Relaxed structures: In0.4375Ga0.5625As/In0.4375Al0.5Ga0.0625As on In0.4375Ga0.5625As(001)

Each layer is strained to the substrate's lattice, and an alloy is one quasirandom cell.

Bulk In0.4375Al0.5Ga0.0625As, strained in its (001) plane (8 Al, 16 As, 1 Ga and 7 In atoms), relaxed in r2SCAN+rVV10:
32
Lattice="8.2604 0 0 0 8.2604 0 0 0 11.6886" pbc="T T T"
Al 4.162 4.157 0.778
Al 8.229 4.161 0.778
Al 4.166 8.224 0.793
In 8.228 8.222 0.784
As 2.064 4.243 2.081
As 6.195 4.132 2.193
As 2.162 8.154 2.218
As 6.1 0 2.329
In 2.08 2.116 3.626
Al 6.181 2.114 3.632
Al 2.08 6.147 3.621
Al 6.18 6.149 3.627
As 4.13 6.082 4.998
As 8.259 6.104 4.975
As 4.241 2.169 5.111
As 8.154 2.158 5.086
Al 4.157 4.162 6.518
Ga 8.223 4.167 6.511
In 4.167 8.223 6.521
In 8.223 8.228 6.523
As 2.071 4.135 7.835
As 6.177 4.245 7.949
As 2.066 0.004 8.038
As 6.194 8.158 8.153
In 2.088 2.127 9.524
In 6.174 2.124 9.523
In 2.087 6.139 9.524
Al 6.18 6.146 9.523
As 8.155 6.08 10.959
As 4.243 6.18 11.05
As 0.002 2.171 11.074
As 4.132 2.069 11.164

A superlattice of the two layers (14 Al, 48 As, 15 Ga and 19 In atoms), relaxed in r2SCAN:
96
Lattice="8.2604 0 0 0 8.2604 0 0 0 35.0547" pbc="T T T"
Ga 4.164 4.161 0.736
In 8.228 4.166 0.718
In 8.232 8.222 0.722
Ga 4.166 8.224 0.756
As 2.166 4.214 2.148
As 2.155 8.174 2.177
As 6.094 4.144 2.253
As 6.112 8.248 2.28
Ga 6.141 2.082 3.644
Ga 2.118 6.178 3.615
In 2.11 2.08 3.662
Ga 6.148 6.18 3.65
As 0.006 6.114 4.95
As 8.146 2.159 5.063
As 4.128 6.194 5.081
As 4.239 2.061 5.192
Ga 4.157 4.163 6.505
Ga 8.217 4.174 6.481
Ga 4.168 8.222 6.515
In 8.226 8.23 6.508
As 2.067 4.132 7.82
As 2.174 0.004 7.915
As 6.177 4.238 7.938
As 6.088 8.159 8.03
In 2.135 2.094 9.47
In 6.142 2.091 9.476
In 2.123 6.172 9.466
Ga 6.141 6.177 9.47
As 8.156 6.189 10.848
As 0.011 2.068 10.965
As 4.239 6.176 11.051
As 4.137 2.075 11.169
Ga 4.172 4.161 12.502
In 8.225 4.166 12.494
Ga 4.173 8.221 12.498
In 8.227 8.221 12.481
As 2.173 4.242 13.914
As 2.163 8.145 13.92
As 6.106 0.004 14.034
As 6.09 4.123 14.029
In 2.121 2.069 15.379
Ga 6.133 2.069 15.433
Ga 2.128 6.188 15.401
Ga 6.141 6.189 15.394
As 8.252 6.113 16.698
As 8.173 2.145 16.802
As 4.149 6.207 16.87
As 4.211 2.047 16.973
Al 8.226 4.161 18.202
Al 4.159 4.156 18.261
Al 4.164 8.229 18.322
In 8.227 8.226 18.261
As 2.049 4.221 19.55
As 6.207 4.151 19.659
As 2.148 8.171 19.723
As 6.113 8.252 19.832
In 2.072 2.122 21.14
Al 6.186 2.124 21.114
Al 2.072 6.138 21.097
Al 6.184 6.146 21.129
As 0.002 6.102 22.477
As 4.123 6.078 22.491
As 4.248 2.172 22.609
As 8.144 2.161 22.593
Al 4.154 4.162 24.026
Ga 8.22 4.168 24.019
In 4.164 8.22 24.031
In 8.222 8.226 24.035
As 2.067 4.136 25.348
As 6.177 4.247 25.462
As 2.063 0.005 25.562
As 6.195 8.157 25.675
In 6.181 2.131 27.049
In 2.079 2.136 27.051
In 2.078 6.134 27.053
Al 6.185 6.14 27.05
As 8.151 6.065 28.513
As 0 2.184 28.627
As 4.243 6.166 28.568
As 4.13 2.082 28.682
Al 4.16 4.156 30.013
Al 4.163 8.224 29.973
In 8.223 8.223 30.016
Al 8.225 4.161 30.058
As 2.087 4.247 31.358
As 2.186 8.144 31.411
As 6.066 0.004 31.527
As 6.165 4.125 31.474
In 2.128 2.077 32.854
Al 6.136 2.075 32.895
Al 2.127 6.183 32.877
Al 6.147 6.186 32.864
As 8.256 6.198 34.127
As 8.171 2.06 34.239
As 4.154 6.186 34.345
As 4.221 2.067 34.455
